Relaxed structures: MnTa2F12

Sheets with different numbers of (001) layers were taken from layered MnTa2F12, stacked as in the bulk. Indices refer to the conventional cell of the ordered crystal (P-1). Each sheet stands free in vacuum, and its atoms and in-plane lattice relaxed.

MnTa2F12 (P-1), spin-polarized, relaxed in rVV10:
{"group": "P-1", "cell": {"a": 5.085, "b": 5.523, "c": 8.885, "alpha": 74.45, "beta": 89.95, "gamma": 63.41}, "sites": [["F", "2i", 0.0072, 0.7347, 0.8645], ["F", "2i", 0.0272, 0.2627, 0.4506], ["F", "2i", 0.0691, 0.2687, 0.7994], ["F", "2i", 0.4491, 0.7472, 0.7063], ["F", "2i", 0.4602, 0.7372, 0.0704], ["F", "2i", 0.4684, 0.7342, 0.3721], ["Mn", "1a", 0, 0, 0], ["Ta", "2i", 0.2614, 0.5167, 0.7269]]}

A sheet of MnTa2F12 (P-1), 1 layer, spin-polarized, relaxed in r2SCAN+rVV10:
15
Lattice="4.9774 -0.023 0 -2.4382 4.895 0 0 0 20.6415" pbc="T T F"
F -0.821 2.477 6.541
F 0.882 4.511 7.192
F 1.576 1.948 7.84
Ta 0.099 3.057 8.027
F -1.455 4.097 8.63
F -0.649 1.645 9.189
F 0.881 3.754 9.723
Mn 0 0 10.321
F 1.658 1.118 10.919
F 3.188 3.227 11.453
F 3.994 0.775 12.012
Ta 2.441 1.815 12.615
F 0.963 2.924 12.802
F 1.658 0.361 13.45
F 3.36 2.395 14.1

A sheet of MnTa2F12 (P-1), 1 layer, spin-polarized, relaxed in rVV10:
15
Lattice="5.0909 -0.0181 0 -2.4888 4.9432 0 0 0 20.6415" pbc="T T F"
F -0.849 2.506 6.499
F 0.872 4.579 7.121
F 1.603 1.988 7.762
Ta 0.105 3.104 7.987
F -1.465 4.155 8.62
F -0.637 1.666 9.172
F 0.93 3.806 9.695
Mn 0 0 10.321
F 1.672 1.119 10.947
F 3.239 3.259 11.469
F 4.067 0.77 12.021
Ta 2.497 1.822 12.654
F 0.999 2.937 12.879
F 1.73 0.346 13.521
F 3.451 2.419 14.143

A sheet of MnTa2F12 (P-1), 2 layers, spin-polarized, relaxed in r2SCAN+rVV10:
30
Lattice="4.984 -0.0151 0 -2.4345 4.8908 0 0 0 29.12" pbc="T T F"
F -0.811 2.463 6.613
F 0.891 4.497 7.266
F 1.583 1.932 7.91
Ta 0.108 3.042 8.099
F -1.448 4.08 8.703
F -0.641 1.631 9.261
F 0.893 3.737 9.795
Mn 2.548 4.86 10.392
F 1.678 1.084 10.976
F 3.186 3.209 11.524
F 4.003 0.77 12.082
Ta 2.436 1.795 12.676
F 0.935 2.871 12.819
F 1.674 0.315 13.495
F 3.341 2.404 14.165
F 1.769 4.718 14.955
F 0.887 1.93 15.625
F -0.809 4.265 16.301
Ta 0.124 0.45 16.444
F 3.542 1.461 17.038
F 1.924 3.912 17.596
F 0.883 1.162 18.144
Mn 2.562 2.261 18.728
F -0.767 3.399 19.325
F 3.202 0.614 19.859
F 1.574 3.056 20.417
Ta 0.018 4.094 21.021
F 0.977 0.313 21.21
F -0.765 2.639 21.854
F 0.937 4.673 22.507

A sheet of MnTa2F12 (P-1), 2 layers, spin-polarized, relaxed in rVV10:
30
Lattice="5.0903 -0.0112 0 -2.4823 4.9419 0 0 0 29.12" pbc="T T F"
F -0.856 2.509 6.5
F 0.865 4.582 7.121
F 1.597 1.99 7.758
Ta 0.1 3.106 7.987
F -1.472 4.156 8.619
F -0.643 1.67 9.173
F 0.927 3.807 9.694
Mn 5.077 -0.009 10.319
F 1.684 1.102 10.918
F 3.222 3.262 11.47
F 4.063 0.784 12.02
Ta 2.474 1.818 12.635
F 0.948 2.899 12.811
F 1.722 0.315 13.475
F 3.399 2.435 14.14
F 1.826 4.768 14.98
F 0.895 1.957 15.645
F -0.814 4.315 16.309
Ta 0.143 0.454 16.485
F 3.644 1.476 17.1
F 2.002 3.94 17.65
F 0.933 1.17 18.202
Mn 2.63 2.27 18.801
F -0.792 3.407 19.426
F 3.26 0.602 19.947
F 1.606 3.057 20.501
Ta 0.035 4.108 21.133
F 1.02 0.282 21.362
F -0.73 2.631 21.999
F 0.991 4.705 22.62
